Relaxed structures from a DFT study of HfI4 adsorbed on bare NiSi(010), in the setting Pnma, whose b is the shortest axis

They can include metastable forms and reference structures, such as a clean host or a free molecule. Learned potentials proposed many of the starting structures, and made any amorphous part.

A slab (HfI4Ni40Si40), relaxed in r2SCAN+rVV10 with the first 32 atoms held:
85
Lattice="10.1792 0 0 0 11.0949 0 0 0 28" pbc="T T F"
Si 4.181 0.468 5
Si 9.271 0.468 5
Si 1.636 2.305 5
Si 6.726 2.305 5
Ni 5.048 3.819 5
Ni 10.138 3.819 5
Ni 2.503 4.502 5
Ni 7.593 4.502 5
Si 4.181 6.016 5
Si 9.271 6.016 5
Si 1.636 7.853 5
Si 6.726 7.853 5
Ni 5.048 9.367 5
Ni 10.138 9.367 5
Ni 2.503 10.049 5
Ni 7.593 10.049 5
Ni 2.586 1.046 6.674
Ni 7.676 1.046 6.674
Ni 0.041 1.728 6.674
Ni 5.131 1.728 6.674
Si 3.453 3.242 6.674
Si 8.543 3.242 6.674
Si 0.908 5.079 6.674
Si 5.998 5.079 6.674
Ni 2.586 6.593 6.674
Ni 7.676 6.593 6.674
Ni 0.041 7.276 6.674
Ni 5.131 7.276 6.674
Si 3.453 8.79 6.674
Si 8.543 8.79 6.674
Si 0.908 10.627 6.674
Si 5.998 10.627 6.674
Si 9.278 5.847 8.186
Si 4.179 5.854 8.197
Si 1.63 8.026 8.204
Si 6.71 8.035 8.184
Si 9.259 0.549 8.396
Si 4.184 0.564 8.424
Si 1.631 2.227 8.384
Si 6.71 2.216 8.413
Ni 5.03 3.728 8.354
Ni 10.127 3.727 8.362
Ni 2.478 4.407 8.377
Ni 7.553 4.405 8.351
Ni 5.006 9.473 8.393
Ni 10.1 9.476 8.417
Ni 2.483 10.144 8.351
Ni 7.583 10.138 8.36
Ni 2.586 6.617 9.638
Ni 7.652 6.599 9.554
Ni 0.022 7.26 9.634
Ni 5.112 7.258 9.64
Si 0.875 5.172 9.924
Si 5.936 5.128 9.953
Si 3.393 8.732 9.96
Si 8.46 8.709 9.972
Si 8.601 3.322 10.128
Ni 2.55 1.114 10.155
Ni 7.671 1.107 10.191
Ni 0.007 1.651 10.19
Si 3.602 3.361 10.205
Si 0.988 10.539 10.239
Si 6.188 10.471 10.206
Ni 5.147 1.674 10.252
Si 4.069 0.041 11.485
Si 1.608 2.767 11.502
Ni 2.482 4.931 11.511
Ni 7.591 4.963 11.471
Si 6.785 7.333 11.515
Ni 5.06 8.964 11.493
Ni 10.093 8.953 11.511
Si 6.802 2.774 11.65
Ni 10.069 4.172 11.613
Si 4.262 6.422 11.607
Si 9.378 6.416 11.608
Si 1.69 7.436 11.59
Si 9.176 0.036 11.704
Ni 5.027 4.204 11.781
Ni 2.446 9.627 11.763
Ni 7.535 9.542 11.873
Hf 6.179 0.621 13.007
I 9.136 1.437 13.936
I 3.225 10.863 14.095
I 5.158 3.075 14.291
I 7.05 9.43 14.45

A slab (HfI4Ni40Si40), relaxed in r2SCAN+rVV10 with the first 32 atoms held:
85
Lattice="10.1792 0 0 0 11.0949 0 0 0 28" pbc="T T F"
Si 4.181 0.468 5
Si 9.271 0.468 5
Si 1.636 2.305 5
Si 6.726 2.305 5
Ni 5.048 3.819 5
Ni 10.138 3.819 5
Ni 2.503 4.502 5
Ni 7.593 4.502 5
Si 4.181 6.016 5
Si 9.271 6.016 5
Si 1.636 7.853 5
Si 6.726 7.853 5
Ni 5.048 9.367 5
Ni 10.138 9.367 5
Ni 2.503 10.049 5
Ni 7.593 10.049 5
Ni 2.586 1.046 6.674
Ni 7.676 1.046 6.674
Ni 0.041 1.728 6.674
Ni 5.131 1.728 6.674
Si 3.453 3.242 6.674
Si 8.543 3.242 6.674
Si 0.908 5.079 6.674
Si 5.998 5.079 6.674
Ni 2.586 6.593 6.674
Ni 7.676 6.593 6.674
Ni 0.041 7.276 6.674
Ni 5.131 7.276 6.674
Si 3.453 8.79 6.674
Si 8.543 8.79 6.674
Si 0.908 10.627 6.674
Si 5.998 10.627 6.674
Si 4.18 5.824 8.186
Si 9.256 5.83 8.18
Si 1.629 8.047 8.184
Si 6.724 8.04 8.178
Ni 5.014 9.473 8.346
Ni 7.578 10.151 8.348
Si 4.199 0.576 8.44
Si 9.273 0.58 8.423
Si 1.633 2.207 8.416
Si 6.694 2.217 8.409
Ni 5.02 3.718 8.362
Ni 10.118 3.708 8.386
Ni 2.476 4.383 8.393
Ni 7.538 4.398 8.359
Ni 10.098 9.493 8.4
Ni 2.499 10.16 8.35
Ni 2.587 6.627 9.585
Ni 7.645 6.608 9.583
Ni 5.129 7.249 9.57
Ni 0.017 7.263 9.582
Si 0.882 5.183 9.885
Si 3.444 8.725 9.904
Si 8.465 8.711 9.931
Si 5.94 5.119 9.97
Ni 7.644 1.079 10.143
Ni 2.603 1.099 10.177
Si 8.527 3.285 10.169
Si 6.018 10.527 10.185
Si 1.025 10.581 10.187
Ni 0.013 1.685 10.281
Ni 5.126 1.672 10.274
Si 3.572 3.342 10.265
Ni 10.131 8.963 11.421
Si 9.19 0.009 11.54
Ni 10.073 4.164 11.547
Ni 7.6 4.949 11.483
Ni 2.446 4.974 11.482
Si 4.234 6.46 11.519
Ni 5.007 8.867 11.525
Si 1.618 2.723 11.641
Si 9.396 6.403 11.561
Si 1.705 7.435 11.566
Si 6.814 7.412 11.558
Ni 2.469 9.649 11.627
Ni 7.5 9.648 11.692
Si 4.191 0.032 11.772
Si 6.757 2.709 11.757
Ni 5.013 4.251 11.803
Hf 5.309 1.571 13.698
I 7.835 0 13.995
I 2.216 1.794 13.97
I 5.124 4.288 14.415
I 4.983 0.517 16.233

A slab (HfI4Ni40Si40), relaxed in r2SCAN+rVV10 with the first 32 atoms held:
85
Lattice="10.1792 0 0 0 11.0949 0 0 0 28" pbc="T T F"
Si 4.181 0.468 5
Si 9.271 0.468 5
Si 1.636 2.305 5
Si 6.726 2.305 5
Ni 5.048 3.819 5
Ni 10.138 3.819 5
Ni 2.503 4.502 5
Ni 7.593 4.502 5
Si 4.181 6.016 5
Si 9.271 6.016 5
Si 1.636 7.853 5
Si 6.726 7.853 5
Ni 5.048 9.367 5
Ni 10.138 9.367 5
Ni 2.503 10.049 5
Ni 7.593 10.049 5
Ni 2.586 1.046 6.674
Ni 7.676 1.046 6.674
Ni 0.041 1.728 6.674
Ni 5.131 1.728 6.674
Si 3.453 3.242 6.674
Si 8.543 3.242 6.674
Si 0.908 5.079 6.674
Si 5.998 5.079 6.674
Ni 2.586 6.593 6.674
Ni 7.676 6.593 6.674
Ni 0.041 7.276 6.674
Ni 5.131 7.276 6.674
Si 3.453 8.79 6.674
Si 8.543 8.79 6.674
Si 0.908 10.627 6.674
Si 5.998 10.627 6.674
Si 4.201 5.873 8.23
Si 9.26 5.859 8.188
Si 1.648 8.015 8.215
Si 6.7 8.007 8.205
Ni 5.049 3.733 8.345
Ni 10.125 3.741 8.339
Ni 2.496 10.143 8.348
Si 9.231 0.515 8.364
Si 4.195 0.552 8.432
Si 1.642 2.25 8.355
Si 6.734 2.201 8.425
Ni 2.491 4.408 8.407
Ni 7.557 4.405 8.361
Ni 5.013 9.456 8.384
Ni 10.097 9.452 8.386
Ni 7.548 10.127 8.391
Ni 7.646 6.604 9.614
Ni 0.02 7.263 9.625
Ni 2.604 6.622 9.668
Ni 5.127 7.255 9.738
Si 0.873 5.182 9.904
Si 5.956 5.074 9.984
Si 8.461 8.723 9.974
Si 3.431 8.751 9.98
Ni 2.527 1.123 10.137
Ni 0.024 1.666 10.058
Si 8.607 3.305 10.114
Ni 5.185 1.696 10.173
Si 3.594 3.313 10.203
Si 1.041 10.487 10.184
Ni 7.693 1.086 10.265
Si 6.063 10.507 10.263
Si 1.536 2.701 11.536
Ni 2.457 4.884 11.497
Ni 7.615 4.957 11.501
Ni 10.105 8.952 11.488
Si 9.338 0.077 11.63
Si 3.944 0.162 11.592
Ni 10.058 4.205 11.594
Si 4.303 6.257 11.589
Si 9.348 6.452 11.613
Si 1.613 7.371 11.576
Si 6.838 7.448 11.578
Ni 5.032 8.916 11.675
Si 6.945 2.796 11.794
Ni 5.04 4.069 11.79
Ni 2.427 9.565 11.78
Ni 7.602 9.702 11.85
Hf 6.032 0.665 12.9
I 0.324 1.365 13.693
I 3.768 9.264 14.012
I 4.624 2.771 14.233
I 7.59 10.029 14.499

A slab (HfI4Ni40Si40), relaxed in r2SCAN+rVV10 with the first 32 atoms held:
85
Lattice="10.1792 0 0 0 11.0949 0 0 0 28" pbc="T T F"
Si 4.181 0.468 5
Si 9.271 0.468 5
Si 1.636 2.305 5
Si 6.726 2.305 5
Ni 5.048 3.819 5
Ni 10.138 3.819 5
Ni 2.503 4.502 5
Ni 7.593 4.502 5
Si 4.181 6.016 5
Si 9.271 6.016 5
Si 1.636 7.853 5
Si 6.726 7.853 5
Ni 5.048 9.367 5
Ni 10.138 9.367 5
Ni 2.503 10.049 5
Ni 7.593 10.049 5
Ni 2.586 1.046 6.674
Ni 7.676 1.046 6.674
Ni 0.041 1.728 6.674
Ni 5.131 1.728 6.674
Si 3.453 3.242 6.674
Si 8.543 3.242 6.674
Si 0.908 5.079 6.674
Si 5.998 5.079 6.674
Ni 2.586 6.593 6.674
Ni 7.676 6.593 6.674
Ni 0.041 7.276 6.674
Ni 5.131 7.276 6.674
Si 3.453 8.79 6.674
Si 8.543 8.79 6.674
Si 0.908 10.627 6.674
Si 5.998 10.627 6.674
Si 4.197 5.827 8.184
Si 9.265 5.873 8.213
Si 1.61 8.031 8.168
Si 6.737 8.023 8.214
Ni 10.089 9.461 8.345
Ni 2.49 10.135 8.339
Si 4.176 0.551 8.391
Si 9.286 0.565 8.44
Si 1.586 2.22 8.389
Si 6.733 2.212 8.426
Ni 5.037 3.714 8.365
Ni 10.105 3.745 8.373
Ni 2.45 4.392 8.361
Ni 7.57 4.406 8.382
Ni 5.02 9.474 8.407
Ni 7.588 10.143 8.386
Ni 2.564 6.589 9.512
Ni 5.125 7.249 9.626
Ni 7.675 6.628 9.681
Ni 0.027 7.284 9.66
Si 5.99 5.14 9.939
Si 3.383 8.689 9.937
Si 0.829 5.129 9.964
Si 8.523 8.765 10.017
Ni 2.55 1.102 10.132
Si 3.47 3.309 10.134
Ni 7.699 1.075 10.192
Ni 5.066 1.664 10.194
Si 8.632 3.316 10.228
Si 1.045 10.457 10.158
Si 6.084 10.563 10.216
Ni 0.07 1.647 10.28
Ni 2.479 4.968 11.466
Si 1.758 7.301 11.49
Ni 5.011 8.952 11.496
Si 4.048 0.014 11.579
Ni 4.928 4.199 11.606
Ni 7.567 4.883 11.551
Si 4.285 6.432 11.593
Si 9.319 6.412 11.567
Si 6.805 7.496 11.613
Si 9.399 11.004 11.623
Si 1.693 2.728 11.726
Si 6.535 2.67 11.661
Ni 10.153 8.769 11.694
Ni 10.12 4.193 11.845
Ni 2.432 9.539 11.76
Ni 7.541 9.738 11.77
Hf 8.651 2.023 12.864
I 2.98 2.025 13.849
I 1.074 9.567 13.959
I 7.224 11.062 14.23
I 9.691 4.026 14.491

A slab (HfI4Ni40Si40), relaxed in rev-vdW-DF2 with the first 32 atoms held:
85
Lattice="10.2708 0 0 0 11.1947 0 0 0 28.252" pbc="T T F"
Si 4.219 0.472 5.045
Si 9.354 0.472 5.045
Si 1.651 2.326 5.045
Si 6.787 2.326 5.045
Ni 5.093 3.853 5.045
Ni 10.229 3.853 5.045
Ni 2.526 4.543 5.045
Ni 7.661 4.543 5.045
Si 4.219 6.07 5.045
Si 9.354 6.07 5.045
Si 1.651 7.924 5.045
Si 6.787 7.924 5.045
Ni 5.093 9.451 5.045
Ni 10.229 9.451 5.045
Ni 2.526 10.139 5.045
Ni 7.661 10.139 5.045
Ni 2.609 1.055 6.734
Ni 7.745 1.055 6.734
Ni 0.041 1.744 6.734
Ni 5.177 1.744 6.734
Si 3.484 3.271 6.734
Si 8.62 3.271 6.734
Si 0.916 5.125 6.734
Si 6.052 5.125 6.734
Ni 2.609 6.652 6.734
Ni 7.745 6.652 6.734
Ni 0.041 7.341 6.734
Ni 5.177 7.341 6.734
Si 3.484 8.869 6.734
Si 8.62 8.869 6.734
Si 0.916 10.723 6.734
Si 6.052 10.723 6.734
Si 4.206 5.937 8.29
Si 9.355 5.923 8.276
Si 1.634 8.07 8.297
Si 6.757 8.083 8.273
Ni 5.072 3.779 8.419
Ni 10.215 3.772 8.427
Ni 7.622 4.45 8.421
Ni 2.501 4.458 8.437
Ni 2.502 10.221 8.416
Ni 7.651 10.215 8.421
Si 9.33 0.548 8.465
Si 4.205 0.562 8.492
Si 6.756 2.244 8.479
Si 1.634 2.256 8.454
Ni 5.049 9.549 8.456
Ni 10.194 9.552 8.486
Ni 7.72 6.661 9.673
Ni 2.606 6.68 9.775
Ni 0.024 7.317 9.774
Ni 5.155 7.324 9.784
Si 0.897 5.196 10.013
Si 6.002 5.161 10.038
Si 3.435 8.827 10.052
Si 8.551 8.795 10.055
Ni 2.568 1.128 10.233
Si 8.681 3.357 10.205
Ni 7.734 1.112 10.265
Ni 0.005 1.673 10.258
Ni 5.194 1.707 10.307
Si 3.61 3.387 10.266
Si 1.006 10.639 10.301
Si 6.224 10.589 10.257
Si 4.097 0.097 11.592
Si 1.625 2.734 11.65
Ni 2.497 4.92 11.629
Ni 7.656 4.99 11.587
Si 6.85 7.456 11.636
Ni 5.114 9.119 11.593
Ni 10.185 9.093 11.612
Si 6.87 2.784 11.746
Ni 10.17 4.162 11.709
Si 4.303 6.404 11.733
Si 9.488 6.404 11.75
Si 1.702 7.564 11.715
Si 9.262 0.082 11.79
Ni 5.069 4.191 11.864
Ni 7.608 9.689 11.947
Ni 2.472 9.756 11.86
Hf 6.214 0.622 13.108
I 9.171 1.532 14.027
I 3.276 10.895 14.239
I 5.154 3.059 14.385
I 7.157 9.563 14.558

A slab (HfI4Ni40Si40), relaxed in vdW-DF2 with the first 32 atoms held:
85
Lattice="10.5823 0 0 0 11.5342 0 0 0 29.1088" pbc="T T F"
Si 4.347 0.486 5.198
Si 9.638 0.486 5.198
Si 1.701 2.396 5.198
Si 6.992 2.396 5.198
Ni 5.248 3.97 5.198
Ni 10.54 3.97 5.198
Ni 2.602 4.68 5.198
Ni 7.894 4.68 5.198
Si 4.347 6.254 5.198
Si 9.638 6.254 5.198
Si 1.701 8.164 5.198
Si 6.992 8.164 5.198
Ni 5.248 9.738 5.198
Ni 10.54 9.738 5.198
Ni 2.602 10.447 5.198
Ni 7.894 10.447 5.198
Ni 2.688 1.087 6.938
Ni 7.98 1.087 6.938
Ni 0.043 1.796 6.938
Ni 5.334 1.796 6.938
Si 3.59 3.37 6.938
Si 8.881 3.37 6.938
Si 0.944 5.28 6.938
Si 6.236 5.28 6.938
Ni 2.688 6.854 6.938
Ni 7.98 6.854 6.938
Ni 0.043 7.564 6.938
Ni 5.334 7.564 6.938
Si 3.59 9.138 6.938
Si 8.881 9.138 6.938
Si 0.944 11.048 6.938
Si 6.236 11.048 6.938
Si 4.308 0.451 8.612
Si 9.591 0.458 8.62
Si 1.698 2.418 8.636
Ni 5.264 3.981 8.622
Ni 10.547 3.991 8.644
Si 4.309 6.208 8.621
Si 9.604 6.219 8.644
Si 1.648 8.194 8.645
Si 6.961 8.2 8.632
Ni 2.599 10.427 8.649
Si 7.004 2.411 8.656
Ni 2.595 4.641 8.693
Ni 7.897 4.636 8.68
Ni 5.252 9.774 8.676
Ni 10.527 9.783 8.721
Ni 7.894 10.424 8.669
Ni 5.344 1.746 10.274
Ni 0.043 1.757 10.297
Ni 2.636 6.896 10.345
Ni 7.925 6.879 10.335
Ni 5.294 7.5 10.317
Ni 2.709 1.151 10.422
Si 8.912 3.313 10.407
Si 3.735 3.369 10.382
Si 0.905 5.327 10.408
Si 6.225 5.296 10.385
Ni 10.558 7.508 10.383
Si 3.596 9.078 10.363
Si 8.833 9.091 10.438
Si 1.018 11.118 10.412
Si 6.306 11.089 10.429
Ni 7.976 1.147 10.456
Ni 2.61 4.712 11.838
Ni 10.534 9.743 11.843
Si 1.723 2.621 11.891
Ni 7.817 4.591 11.887
Ni 5.221 9.736 11.862
Ni 2.604 10.389 11.922
Si 9.628 0.333 12.002
Si 4.364 0.409 12.045
Ni 10.479 4.01 12.001
Ni 5.229 4.059 12.023
Si 6.936 8.199 12.048
Si 9.519 6.147 12.07
Si 4.327 6.228 12.084
Si 1.687 8.251 12.055
Ni 7.845 10.375 12.101
Si 6.865 2.386 12.222
I 10.328 1.955 14.199
Hf 5.531 0.998 14.409
I 7.569 10.755 15.168
I 5.291 3.533 15.536
I 3.298 11.249 15.543

A slab (HfI4Ni40Si40), relaxed in rev-vdW-DF2 with the first 32 atoms held:
85
Lattice="10.2708 0 0 0 11.1947 0 0 0 28.252" pbc="T T F"
Si 4.219 0.472 5.045
Si 9.354 0.472 5.045
Si 1.651 2.326 5.045
Si 6.787 2.326 5.045
Ni 5.093 3.853 5.045
Ni 10.229 3.853 5.045
Ni 2.526 4.543 5.045
Ni 7.661 4.543 5.045
Si 4.219 6.07 5.045
Si 9.354 6.07 5.045
Si 1.651 7.924 5.045
Si 6.787 7.924 5.045
Ni 5.093 9.451 5.045
Ni 10.229 9.451 5.045
Ni 2.526 10.139 5.045
Ni 7.661 10.139 5.045
Ni 2.609 1.055 6.734
Ni 7.745 1.055 6.734
Ni 0.041 1.744 6.734
Ni 5.177 1.744 6.734
Si 3.484 3.271 6.734
Si 8.62 3.271 6.734
Si 0.916 5.125 6.734
Si 6.052 5.125 6.734
Ni 2.609 6.652 6.734
Ni 7.745 6.652 6.734
Ni 0.041 7.341 6.734
Ni 5.177 7.341 6.734
Si 3.484 8.869 6.734
Si 8.62 8.869 6.734
Si 0.916 10.723 6.734
Si 6.052 10.723 6.734
Si 4.23 5.901 8.27
Si 9.331 5.948 8.3
Si 1.613 8.085 8.25
Si 6.786 8.07 8.304
Ni 5.082 3.761 8.432
Ni 10.193 3.789 8.44
Ni 2.473 4.438 8.425
Ni 10.18 9.545 8.417
Ni 2.51 10.215 8.406
Si 4.2 0.55 8.458
Si 9.357 0.568 8.508
Si 1.586 2.246 8.456
Si 6.777 2.234 8.494
Ni 7.639 4.448 8.454
Ni 5.066 9.552 8.475
Ni 7.655 10.223 8.452
Ni 2.586 6.653 9.62
Ni 7.74 6.691 9.822
Ni 0.024 7.345 9.773
Ni 5.171 7.312 9.761
Si 0.848 5.171 10.043
Si 6.055 5.173 10.032
Si 3.426 8.777 10.021
Si 8.611 8.859 10.1
Ni 2.571 1.114 10.201
Si 3.505 3.349 10.204
Si 1.056 10.555 10.233
Ni 7.771 1.083 10.263
Ni 5.106 1.684 10.262
Si 8.72 3.333 10.294
Si 6.132 10.67 10.281
Ni 0.074 1.661 10.368
Ni 7.65 4.852 11.649
Ni 2.502 5.006 11.578
Si 1.792 7.394 11.617
Ni 5.049 9.096 11.603
Si 4.073 0.07 11.701
Ni 4.974 4.204 11.704
Si 4.347 6.441 11.736
Si 9.395 6.437 11.689
Si 6.861 7.642 11.738
Si 9.506 11.105 11.731
Si 1.711 2.742 11.802
Si 6.576 2.651 11.757
Ni 10.246 8.857 11.799
Ni 2.461 9.654 11.85
Ni 10.222 4.208 11.935
Ni 7.612 9.875 11.855
Hf 8.727 2.047 12.941
I 3.079 2.051 13.93
I 1.072 9.776 14.042
I 7.278 0.011 14.324
I 9.806 4.004 14.607

A slab (HfI4Ni40Si40), relaxed in vdW-DF2 with the first 32 atoms held:
85
Lattice="10.5823 0 0 0 11.5342 0 0 0 29.1088" pbc="T T F"
Si 4.347 0.486 5.198
Si 9.638 0.486 5.198
Si 1.701 2.396 5.198
Si 6.992 2.396 5.198
Ni 5.248 3.97 5.198
Ni 10.54 3.97 5.198
Ni 2.602 4.68 5.198
Ni 7.894 4.68 5.198
Si 4.347 6.254 5.198
Si 9.638 6.254 5.198
Si 1.701 8.164 5.198
Si 6.992 8.164 5.198
Ni 5.248 9.738 5.198
Ni 10.54 9.738 5.198
Ni 2.602 10.447 5.198
Ni 7.894 10.447 5.198
Ni 2.688 1.087 6.938
Ni 7.98 1.087 6.938
Ni 0.043 1.796 6.938
Ni 5.334 1.796 6.938
Si 3.59 3.37 6.938
Si 8.881 3.37 6.938
Si 0.944 5.28 6.938
Si 6.236 5.28 6.938
Ni 2.688 6.854 6.938
Ni 7.98 6.854 6.938
Ni 0.043 7.564 6.938
Ni 5.334 7.564 6.938
Si 3.59 9.138 6.938
Si 8.881 9.138 6.938
Si 0.944 11.048 6.938
Si 6.236 11.048 6.938
Si 1.651 8.266 8.547
Si 4.356 6.156 8.577
Si 9.591 6.192 8.603
Si 6.964 8.237 8.605
Si 4.305 0.507 8.668
Si 9.621 0.52 8.713
Si 1.632 2.37 8.67
Si 6.973 2.375 8.693
Ni 5.26 3.954 8.652
Ni 10.525 3.963 8.664
Ni 2.584 4.596 8.658
Ni 7.899 4.608 8.696
Ni 5.247 9.814 8.702
Ni 10.533 9.817 8.666
Ni 2.599 10.459 8.652
Ni 7.916 10.454 8.686
Ni 2.657 6.863 10.037
Ni 0.015 7.528 10.237
Si 0.892 5.315 10.344
Ni 7.942 6.912 10.287
Ni 5.309 7.522 10.26
Si 3.566 9.057 10.348
Si 3.61 3.371 10.416
Si 6.257 5.333 10.356
Si 8.93 9.108 10.392
Si 6.303 11.097 10.448
Ni 7.994 1.147 10.474
Ni 2.645 1.158 10.46
Ni 5.264 1.733 10.471
Si 8.993 3.336 10.51
Si 1.028 10.997 10.508
Ni 0.065 1.694 10.56
Ni 2.579 4.897 11.815
Ni 5.149 4.172 11.933
Ni 7.893 4.727 11.913
Si 1.812 7.906 11.937
Ni 5.232 9.668 11.874
Si 4.231 0.229 12.037
Si 9.611 6.297 11.982
Ni 0.016 9.497 12.034
Ni 7.857 10.319 11.97
Si 9.705 0.119 12.113
Si 6.769 2.587 12.096
Si 1.796 2.707 12.139
Si 4.345 6.371 12.098
Si 6.981 8.165 12.068
Ni 2.588 10.143 12.11
Ni 10.554 4.136 12.189
Hf 8.892 2.189 13.519
I 3.222 2.161 14.399
I 1.196 10.152 14.479
I 10.235 4.197 15.061
I 7.629 0.695 15.499
